Relaxed structures: Fm-3m Al(111) on C2/c Bi2Ti4O11(201)

19 cells of Al(111) on 2 of Bi2Ti4O11(201), with [2-31] along [010]; the film is strained by +2.3% and −3.0% in the plane and +0.6% along its normal. The learned potential PET-MAD placed the film on the substrate, for up to three pairs of terminations. DFT then relaxed up to 6 Å on each side of the interface, with the rest of the substrate held and the rest of the film rigid, and the same atoms of each slab alone.

The interface (Al114Bi24O132Ti48), relaxed in r2SCAN+rVV10:
318
Lattice="-7.6026 0 0 -1.9007 -16.9789 0 0 0 46.08" pbc="T T F"
O -8.465 -8.217 6.955
O -4.663 -8.217 6.955
O -8.671 -11.521 7.298
O -4.87 -11.521 7.298
O -6.553 -14.248 7.515
O -2.752 -14.248 7.515
Bi -7.076 -10.184 7.744
Bi -3.274 -10.184 7.744
O -8.531 -16.387 7.848
O -4.73 -16.387 7.848
O -4.73 -1.059 8.046
O -0.929 -1.059 8.046
Ti -6.656 -15.933 8.116
Ti -2.854 -15.933 8.116
O -6.644 -3.213 8.186
O -2.843 -3.213 8.186
Ti -4.752 -7.413 8.448
Ti -0.951 -7.413 8.448
O -4.738 -5.294 8.395
O -0.937 -5.294 8.395
Ti -6.63 -1.369 8.43
Ti -2.829 -1.369 8.43
O -6.639 -6.95 8.602
O -2.838 -6.95 8.602
Bi -8.87 -13.041 8.723
Bi -5.069 -13.041 8.723
Ti -6.629 -4.982 8.697
Ti -2.828 -4.982 8.697
O -8.439 -9.242 9.242
O -4.637 -9.242 9.242
O -6.708 -11.75 9.414
O -2.906 -11.75 9.414
O -6.641 -15.544 9.862
O -2.839 -15.544 9.862
O -6.639 -1.223 10.205
O -2.838 -1.223 10.205
O -6.627 -4.781 10.551
O -2.826 -4.781 10.551
O -4.765 -7.247 10.765
O -0.964 -7.247 10.765
Ti -8.472 -9.194 11.144
Ti -4.671 -9.194 11.144
O -6.613 -9.494 11.242
O -2.812 -9.494 11.242
Bi -4.615 -3.372 11.262
Bi -0.813 -3.372 11.262
O -8.532 -11.182 11.37
O -4.731 -11.182 11.37
Ti -6.653 -15.192 11.648
Ti -2.851 -15.192 11.648
O -6.573 -13.409 11.604
O -2.772 -13.409 11.604
Ti -6.64 -11.493 11.571
Ti -2.839 -11.493 11.571
O -8.546 -15.587 11.875
O -4.745 -15.587 11.875
Ti -6.61 -0.551 11.985
Ti -2.808 -0.551 11.985
O -4.739 -0.351 12.029
O -0.938 -0.351 12.029
Bi -6.268 -6.493 12.071
Bi -2.467 -6.493 12.071
O -6.7 -2.516 12.408
O -2.899 -2.516 12.408
O -4.722 -4.99 12.616
O -0.921 -4.99 12.616
O -8.556 -8.634 12.991
O -4.754 -8.634 12.991
O -6.65 -11.384 13.403
O -2.848 -11.384 13.403
O -6.682 -15.028 13.777
O -2.881 -15.028 13.777
O -6.604 -0.523 13.986
O -2.803 -0.523 13.986
Bi -8.809 -13.674 14.322
Bi -5.007 -13.674 14.322
O -4.765 -2.754 14.402
O -0.963 -2.754 14.402
Ti -6.682 -2.462 14.421
Ti -2.881 -2.462 14.421
O -6.66 -4.454 14.558
O -2.859 -4.454 14.558
Ti -4.751 -8.485 14.797
Ti -0.95 -8.485 14.797
O -4.84 -6.636 14.8
O -1.038 -6.636 14.8
Ti -4.751 -4.786 14.804
Ti -0.95 -4.786 14.804
O -6.66 -8.817 15.043
O -2.859 -8.817 15.043
Ti -6.682 -10.809 15.18
Ti -2.881 -10.809 15.18
O -8.566 -10.517 15.199
O -4.765 -10.517 15.199
Bi -6.908 -16.576 15.279
Bi -3.107 -16.576 15.279
O -6.604 -12.748 15.615
O -2.803 -12.748 15.615
O -8.582 -15.222 15.824
O -4.781 -15.222 15.824
O -6.65 -1.887 16.198
O -2.848 -1.887 16.198
O -4.754 -4.637 16.61
O -0.953 -4.637 16.61
O -8.524 -8.281 16.985
O -4.722 -8.281 16.985
O -6.7 -10.755 17.193
O -2.899 -10.755 17.193
Bi -6.397 -6.926 17.529
Bi -2.595 -6.926 17.529
O -8.54 -12.986 17.61
O -4.739 -12.986 17.61
Ti -6.622 -12.694 17.628
Ti -2.821 -12.694 17.628
O -6.644 -14.686 17.765
O -2.843 -14.686 17.765
O -8.465 -16.867 18.008
O -4.663 -16.867 18.008
Ti -8.553 -15.018 18.011
Ti -4.752 -15.018 18.011
Ti -6.653 -1.738 18.004
Ti -2.851 -1.738 18.004
O -4.744 -2.07 18.25
O -0.942 -2.07 18.25
Ti -4.722 -4.062 18.388
Ti -0.92 -4.062 18.388
O -6.639 -3.77 18.406
O -2.838 -3.77 18.406
Bi -8.297 -9.829 18.486
Bi -4.496 -9.829 18.486
O -4.8 -6.001 18.822
O -0.998 -6.001 18.822
O -6.623 -8.475 19.031
O -2.821 -8.475 19.031
O -6.655 -12.119 19.405
O -2.854 -12.119 19.405
O -8.55 -14.869 19.817
O -4.749 -14.869 19.817
O -6.682 -1.534 20.192
O -2.881 -1.534 20.192
O -4.8 -3.978 20.423
O -0.933 -3.971 20.407
Bi -1.252 -0.165 20.718
Bi -5.045 -0.125 20.678
O -6.678 -6.225 20.765
O -2.874 -6.202 20.833
Ti -4.778 -6 20.813
Ti -0.974 -6.001 20.801
O -4.759 -7.945 20.964
O -0.98 -7.943 21.028
O -6.745 -10.095 21.132
O -2.982 -10.09 21.091
Ti -6.662 -8.283 21.134
Ti -2.868 -8.313 21.146
Ti -6.681 -12.009 21.208
Ti -2.827 -12.027 21.202
O -8.556 -12.329 21.499
O -4.776 -12.314 21.468
Bi -6.708 -3.229 21.505
Bi -2.908 -3.208 21.53
Ti -4.789 -14.271 21.617
O -2.864 -14.006 21.591
Ti -8.583 -14.337 21.657
O -6.668 -14.014 21.67
O -8.466 -16.304 22.056
O -4.789 -16.296 22.054
O -4.694 -1.69 22.251
O -1.114 -1.739 22.263
O -4.818 -5.395 22.613
O -0.918 -5.318 22.57
O -6.59 -8.08 23.003
O -2.949 -8.249 23.107
O -2.882 -11.549 23.181
O -6.573 -11.556 23.317
Bi -4.698 -10.341 23.472
O -8.734 -14.365 23.652
O -4.629 -14.313 23.661
Bi -8.199 -10.283 23.802
O -2.892 -16.554 24.036
Ti -4.744 -16.072 23.957
Ti -8.595 -16.123 24.091
Ti -4.816 -1.542 24.126
O -6.655 -16.487 24.238
Ti -0.944 -1.599 24.166
O -6.678 -1.286 24.246
Ti -0.947 -5.213 24.339
Ti -4.779 -5.159 24.379
O -1.001 -3.359 24.52
O -4.73 -3.324 24.482
O -2.859 -5.514 24.649
Ti -6.668 -7.456 24.71
Ti -2.826 -7.421 24.688
O -2.887 -1.167 24.704
O -0.953 -7.225 24.849
O -6.657 -5.486 24.752
Bi -2.824 -12.941 24.921
O -4.743 -7.161 25.175
O -6.725 -9.366 25.273
O -4.193 -11.07 25.394
O -1.31 -11.353 25.518
Bi -6.67 -13.417 25.609
O -8.841 -16.089 26.085
O -4.328 -16.052 26.351
O -3.085 -8.678 26.361
Al -2.957 -0.857 26.539
Al -3.841 -10.366 27.002
Al -6.704 -9.386 27.102
Al -4.509 -7.503 27.058
Al -2.678 -15.845 27.224
Al -7.616 -16.672 27.349
Al -8.733 -11.229 27.343
Al -5.401 -15 27.517
Al -5.274 -2.316 27.506
Al -1.68 -8.511 27.619
Al -7.539 -4.142 27.62
Al -0.43 -1.584 27.565
Al -7.098 -6.772 27.728
Al -2.164 -5.821 27.709
Al -4.845 -4.95 27.723
Al -2.659 -3.23 27.659
Al -8.251 -13.893 27.815
Al -3.284 -13.064 27.832
Al -5.998 -11.992 27.812
Al -4.979 -9.196 29.448
Al -1.545 -0.247 29.746
Al -6.134 -16.349 29.801
Al -8.852 -15.485 29.842
Al -2.319 -10.075 29.767
Al -6.399 -1.13 29.822
Al -3.961 -14.605 29.891
Al -7.211 -10.928 29.908
Al -7.616 -8.295 29.932
Al -2.786 -7.428 29.901
Al -5.418 -6.546 29.928
Al -5.951 -3.817 29.95
Al -1.024 -2.909 29.907
Al -3.738 -2.009 29.881
Al -6.617 -13.671 29.969
Al -1.734 -12.728 29.978
Al -4.448 -11.83 29.969
Al -8.158 -5.607 29.966
Al -3.237 -4.707 29.966
Al -9.443 -16.952 32.237
Al -4.541 -16.058 32.237
Al -7.242 -15.165 32.237
Al -2.341 -14.271 32.237
Al -5.042 -13.377 32.237
Al -7.742 -12.484 32.237
Al -2.841 -11.59 32.237
Al -5.542 -10.696 32.237
Al -8.243 -9.803 32.237
Al -3.341 -8.909 32.237
Al -6.042 -8.016 32.237
Al -1.14 -7.122 32.237
Al -3.841 -6.228 32.237
Al -6.542 -5.335 32.237
Al -1.64 -4.441 32.237
Al -4.341 -3.547 32.237
Al -7.042 -2.654 32.237
Al -2.14 -1.76 32.237
Al -4.842 -0.867 32.237
Al -7.809 -16.654 34.547
Al -2.908 -15.76 34.547
Al -5.608 -14.867 34.547
Al -8.309 -13.973 34.547
Al -3.408 -13.079 34.547
Al -6.109 -12.186 34.547
Al -8.809 -11.292 34.547
Al -3.908 -10.399 34.547
Al -6.609 -9.505 34.547
Al -1.707 -8.611 34.547
Al -4.408 -7.718 34.547
Al -7.109 -6.824 34.547
Al -2.207 -5.93 34.547
Al -4.908 -5.037 34.547
Al -7.609 -4.143 34.547
Al -2.707 -3.25 34.547
Al -5.408 -2.356 34.547
Al -0.507 -1.462 34.547
Al -3.208 -0.569 34.547
Al -6.214 -16.362 36.849
Al -8.915 -15.468 36.849
Al -4.013 -14.575 36.849
Al -6.714 -13.681 36.849
Al -1.813 -12.787 36.849
Al -4.514 -11.894 36.849
Al -7.215 -11 36.849
Al -2.313 -10.106 36.849
Al -5.014 -9.213 36.849
Al -7.715 -8.319 36.849
Al -2.813 -7.426 36.849
Al -5.514 -6.532 36.849
Al -8.215 -5.638 36.849
Al -3.313 -4.745 36.849
Al -6.014 -3.851 36.849
Al -1.112 -2.957 36.849
Al -3.813 -2.064 36.849
Al -6.514 -1.17 36.849
Al -1.613 -0.277 36.849
Al -9.495 -16.961 39.174
Al -4.593 -16.067 39.174
Al -7.294 -15.174 39.174
Al -2.393 -14.28 39.174
Al -5.094 -13.387 39.174
Al -7.795 -12.493 39.174
Al -2.893 -11.599 39.174
Al -5.594 -10.706 39.174
Al -8.295 -9.812 39.174
Al -3.393 -8.919 39.174
Al -6.094 -8.025 39.174
Al -1.192 -7.131 39.174
Al -3.893 -6.238 39.174
Al -6.594 -5.344 39.174
Al -1.692 -4.45 39.174
Al -4.393 -3.557 39.174
Al -7.094 -2.663 39.174
Al -2.193 -1.77 39.174
Al -4.894 -0.876 39.174

The strained slab of Fm-3m Al(111) alone (Al114), relaxed in r2SCAN+rVV10:
114
Lattice="-7.6026 0 0 -1.9007 -16.9789 0 0 0 25.6" pbc="T T F"
Al -7.756 -16.593 6.961
Al -2.854 -15.699 6.961
Al -5.555 -14.805 6.961
Al -8.256 -13.912 6.961
Al -3.354 -13.018 6.961
Al -6.055 -12.125 6.961
Al -8.756 -11.231 6.961
Al -3.854 -10.337 6.961
Al -6.556 -9.444 6.961
Al -1.654 -8.55 6.961
Al -4.355 -7.656 6.961
Al -7.056 -6.763 6.961
Al -2.154 -5.869 6.961
Al -4.855 -4.976 6.961
Al -7.556 -4.082 6.961
Al -2.654 -3.188 6.961
Al -5.355 -2.295 6.961
Al -0.453 -1.401 6.961
Al -3.154 -0.507 6.961
Al -6.162 -16.319 9.299
Al -8.863 -15.426 9.299
Al -3.962 -14.532 9.299
Al -6.663 -13.639 9.299
Al -1.761 -12.745 9.299
Al -4.462 -11.851 9.299
Al -7.163 -10.958 9.299
Al -2.261 -10.064 9.299
Al -4.962 -9.17 9.299
Al -7.663 -8.277 9.299
Al -2.761 -7.383 9.299
Al -5.462 -6.49 9.299
Al -8.163 -5.596 9.299
Al -3.261 -4.702 9.299
Al -5.962 -3.809 9.299
Al -1.061 -2.915 9.299
Al -3.761 -2.021 9.299
Al -6.463 -1.128 9.299
Al -1.561 -0.234 9.299
Al -9.459 -16.915 11.645
Al -4.557 -16.021 11.645
Al -7.258 -15.127 11.645
Al -2.356 -14.234 11.645
Al -5.057 -13.34 11.645
Al -7.758 -12.447 11.645
Al -2.856 -11.553 11.645
Al -5.557 -10.659 11.645
Al -8.258 -9.766 11.645
Al -3.356 -8.872 11.645
Al -6.057 -7.978 11.645
Al -1.156 -7.085 11.645
Al -3.857 -6.191 11.645
Al -6.558 -5.298 11.645
Al -1.656 -4.404 11.645
Al -4.357 -3.51 11.645
Al -7.058 -2.617 11.645
Al -2.156 -1.723 11.645
Al -4.857 -0.829 11.645
Al -7.825 -16.617 13.955
Al -2.923 -15.723 13.955
Al -5.624 -14.829 13.955
Al -8.325 -13.936 13.955
Al -3.423 -13.042 13.955
Al -6.124 -12.149 13.955
Al -8.825 -11.255 13.955
Al -3.923 -10.361 13.955
Al -6.624 -9.468 13.955
Al -1.722 -8.574 13.955
Al -4.423 -7.681 13.955
Al -7.124 -6.787 13.955
Al -2.223 -5.893 13.955
Al -4.924 -5 13.955
Al -7.625 -4.106 13.955
Al -2.723 -3.212 13.955
Al -5.424 -2.319 13.955
Al -0.522 -1.425 13.955
Al -3.223 -0.531 13.955
Al -6.23 -16.325 16.256
Al -8.931 -15.431 16.256
Al -4.029 -14.537 16.256
Al -6.73 -13.644 16.256
Al -1.828 -12.75 16.256
Al -4.529 -11.856 16.256
Al -7.23 -10.963 16.256
Al -2.328 -10.069 16.256
Al -5.029 -9.176 16.256
Al -7.73 -8.282 16.256
Al -2.828 -7.388 16.256
Al -5.529 -6.495 16.256
Al -0.628 -5.601 16.256
Al -3.329 -4.707 16.256
Al -6.029 -3.814 16.256
Al -1.128 -2.92 16.256
Al -3.829 -2.027 16.256
Al -6.53 -1.133 16.256
Al -1.628 -0.239 16.256
Al -1.908 -16.924 18.582
Al -4.609 -16.03 18.582
Al -7.31 -15.137 18.582
Al -2.408 -14.243 18.582
Al -5.109 -13.349 18.582
Al -7.81 -12.456 18.582
Al -2.908 -11.562 18.582
Al -5.609 -10.668 18.582
Al -8.31 -9.775 18.582
Al -3.408 -8.881 18.582
Al -6.109 -7.988 18.582
Al -1.208 -7.094 18.582
Al -3.909 -6.2 18.582
Al -6.61 -5.307 18.582
Al -1.708 -4.413 18.582
Al -4.409 -3.52 18.582
Al -7.11 -2.626 18.582
Al -2.208 -1.732 18.582
Al -4.909 -0.839 18.582
